Relaxed crystal structures

Li2NiBr4 (Cmmm), relaxed in r2SCAN:
{"group": "Cmmm", "cell": {"a": 7.74, "b": 10.836, "c": 3.756}, "sites": [["Li", "4e", 0.25, 0.25, 0], ["Ni", "2c", 0.5, 0, 0.5], ["Br", "4g", 0.2725, 0, 0], ["Br", "4j", 0, 0.2627, 0.5]]}

Li2NiTiO4 (Imma), relaxed in r2SCAN:
{"group": "Imma", "cell": {"a": 5.842, "b": 8.244, "c": 5.824}, "sites": [["Ni", "4a", 0, 0, 0], ["Li", "4b", 0, 0, 0.5], ["Ti", "4c", 0.25, 0.25, 0.25], ["Li", "4d", 0.25, 0.25, 0.75], ["O", "4e", 0, 0.25, 0.0119], ["O", "4e", 0, 0.25, 0.4742], ["O", "8g", 0.25, 0.0145, 0.25]]}

LiNi2ScO4 (Cmmm), relaxed in r2SCAN:
{"group": "Cmmm", "cell": {"a": 5.908, "b": 8.378, "c": 3.026}, "sites": [["Ni", "4e", 0.25, 0.25, 0], ["Sc", "2c", 0.5, 0, 0.5], ["Li", "2d", 0, 0, 0.5], ["O", "4g", 0.2572, 0, 0], ["O", "4j", 0, 0.2491, 0.5]]}

LiNi2AlO4 (Cmmm), relaxed in r2SCAN:
{"group": "Cmmm", "cell": {"a": 5.862, "b": 8.216, "c": 2.862}, "sites": [["Ni", "4e", 0.25, 0.25, 0], ["Al", "2c", 0.5, 0, 0.5], ["Li", "2d", 0, 0, 0.5], ["O", "4g", 0.2775, 0, 0], ["O", "4j", 0, 0.2678, 0.5]]}

Li3Ni2Al3O8 (R-3m), relaxed in r2SCAN:
{"group": "R-3m", "cell": {"a": 5.686, "c": 14.273}, "sites": [["Ni", "3a", 0, 0, 0], ["Ni", "3b", 0, 0, 0.5], ["Al", "9e", 0.5, 0, 0], ["Li", "9d", 0.5, 0, 0.5], ["O", "6c", 0, 0, 0.2609], ["O", "18h", 0.1758, 0.8242, 0.0738]]}

Li3Ni2Ga3O8 (R-3m), relaxed in r2SCAN:
{"group": "R-3m", "cell": {"a": 5.837, "c": 14.405}, "sites": [["Ni", "3a", 0, 0, 0], ["Ni", "3b", 0, 0, 0.5], ["Ga", "9e", 0.5, 0, 0], ["Li", "9d", 0.5, 0, 0.5], ["O", "6c", 0, 0, 0.2577], ["O", "18h", 0.1729, 0.8271, 0.0769]]}

LiNiO2 (P-1), relaxed in r2SCAN:
{"group": "P-1", "cell": {"a": 5.615, "b": 5.632, "c": 5.702, "alpha": 119.33, "beta": 118.92, "gamma": 90.55}, "sites": [["Li", "1a", 0, 0, 0], ["Li", "1b", 0, 0, 0.5], ["Li", "1c", 0, 0.5, 0], ["Li", "1h", 0.5, 0.5, 0.5], ["Ni", "1d", 0.5, 0, 0], ["Ni", "1e", 0.5, 0.5, 0], ["Ni", "1f", 0.5, 0, 0.5], ["Ni", "1g", 0, 0.5, 0.5], ["O", "2i", 0.2504, 0.7645, 0.9869], ["O", "2i", 0.2768, 0.2494, 0.0011], ["O", "2i", 0.2804, 0.7801, 0.5426], ["O", "2i", 0.2824, 0.2589, 0.541]]}

Li2NiGeO4 (Imma), relaxed in r2SCAN:
{"group": "Imma", "cell": {"a": 5.729, "b": 8.281, "c": 5.794}, "sites": [["Ni", "4a", 0, 0, 0], ["Li", "4b", 0, 0, 0.5], ["Ge", "4c", 0.25, 0.25, 0.25], ["Li", "4d", 0.25, 0.25, 0.75], ["O", "4e", 0, 0.25, 0.0166], ["O", "4e", 0, 0.25, 0.4738], ["O", "8g", 0.25, 0.0257, 0.25]]}

Li7Ni2N3 (P6/mmm), relaxed in r2SCAN:
{"group": "P6/mmm", "cell": {"a": 3.706, "c": 10.86}, "sites": [["N", "1a", 0, 0, 0], ["Ni", "2e", 0, 0, 0.1614], ["N", "2e", 0, 0, 0.3265], ["Li", "1b", 0, 0, 0.5], ["Li", "2c", "1/3", "2/3", 0], ["Li", "4h", "1/3", "2/3", 0.3084]]}
